Relaxed surfaces of La3ZnAlSeS6 (P63)

Miller indices refer to the conventional cell with roughly a = 10.3 Å, c = 6.1 Å. A slab's termination, or an adsorbate's site, needn't be the most stable one. Unless it was free, the lattice is the bulk crystal's, which may come from another functional.

A (10-10) slab (4 Al, 12 La, 24 S, 4 Se and 4 Zn atoms), relaxed in r2SCAN+rVV10:
48
Lattice="6.1255 0 0 0 10.3176 0 0 0 33.5107" pbc="T T F"
Zn 1.662 0.131 8.49
S 2.61 2.139 8.65
S 4.743 5.491 8.746
S 2.681 8.58 9.048
La 6.12 3.063 9.256
S 5.762 0.235 9.647
La 0.123 7.702 9.968
Se 1.492 5.139 10.843
Al 3.824 5.172 10.762
La 3.227 0.478 11.128
S 4.569 3.181 11.602
S 4.631 6.757 12.143
S 1.551 8.726 12.417
S 1.565 1.942 13.012
La 0.111 4.582 13.466
Al 0.734 0.005 13.764
Se 4.533 10.3 13.809
S 3.018 4.782 14.554
La 3.145 7.724 14.589
S 6.084 6.886 15.333
La 3.15 1.999 15.597
S 1.567 9.95 15.819
S 6.089 3.05 15.974
Zn 2.897 5.165 16.759
Zn 5.96 5.153 16.752
S 3.026 7.268 17.537
S 4.63 0.367 17.692
La 0.087 8.318 17.913
S 3.021 3.431 18.178
La 0.082 2.594 18.922
S 6.08 5.535 18.956
Se 1.47 0.018 19.702
Al 3.796 10.313 19.747
La 3.173 5.735 20.045
S 4.628 8.376 20.499
S 4.614 1.592 21.093
S 1.568 3.561 21.368
S 1.506 7.137 21.909
La 0.164 9.84 22.383
Al 0.761 5.146 22.749
Se 4.555 5.179 22.667
La 3.186 2.615 23.543
S 2.699 10.083 23.864
La 3.057 7.254 24.254
S 5.744 1.737 24.462
S 1.681 4.826 24.765
S 5.673 8.179 24.86
Zn 4.725 10.186 25.021

A (10-10) slab (6 Al, 18 La, 36 S, 6 Se and 6 Zn atoms), relaxed in r2SCAN+rVV10 with the first 30 atoms held:
72
Lattice="6.1255 0 0 0 10.3176 0 0 0 42.446" pbc="T T F"
S 1.475 9.951 15.828
S 5.994 3.058 15.976
Zn 2.802 5.159 16.755
Zn 5.865 5.159 16.755
S 2.931 7.259 17.534
S 4.538 0.366 17.683
La 0.003 8.316 17.901
S 2.931 3.434 18.185
La 0.003 2.588 18.916
S 5.994 5.535 18.964
Se 1.371 0 19.734
Al 3.699 0 19.734
La 3.066 5.745 20.062
S 4.538 8.358 20.442
S 4.538 1.593 21.077
S 1.475 3.566 21.37
S 1.475 7.118 22.004
La 0.003 9.732 22.384
Al 0.636 5.159 22.712
Se 4.434 5.159 22.712
La 3.066 2.571 23.53
S 2.931 9.942 23.482
S 5.994 1.725 24.261
La 3.066 7.161 24.545
S 1.475 4.792 24.763
S 5.994 8.217 24.912
Zn 2.802 0 25.691
Zn 5.865 0 25.691
S 2.931 2.101 26.47
S 4.538 5.525 26.618
Zn 1.571 0.13 8.492
S 2.52 2.137 8.649
S 4.654 5.491 8.746
S 2.592 8.579 9.05
La 6.03 3.063 9.254
S 5.677 0.235 9.654
La 0.034 7.701 9.971
Se 1.402 5.136 10.842
Al 3.734 5.169 10.762
La 3.134 0.478 11.131
S 4.48 3.179 11.6
S 4.54 6.755 12.142
S 1.46 8.724 12.423
S 1.475 1.94 13.019
La 0.019 4.581 13.465
Al 0.643 0.003 13.771
Se 4.441 10.299 13.811
S 2.928 4.78 14.551
La 3.054 7.722 14.591
S 5.992 6.885 15.328
La 3.061 2.001 15.601
La 6.124 3.158 26.845
S 2.929 8.591 27.118
S 5.99 0.379 27.895
La 6.117 7.755 27.855
Se 1.379 5.177 28.635
Al 3.705 5.156 28.675
La 3.082 0.578 28.981
S 4.538 3.219 29.427
S 4.522 6.752 30.023
S 1.477 8.721 30.304
S 1.417 1.98 30.846
La 0.072 4.681 31.315
Se 4.464 0.023 31.604
Al 0.671 10.307 31.684
La 3.096 7.776 32.475
S 2.614 4.924 32.792
La 2.967 2.096 33.192
S 5.655 6.897 33.396
S 1.591 9.986 33.7
S 5.583 3.022 33.797
Zn 4.634 5.029 33.954
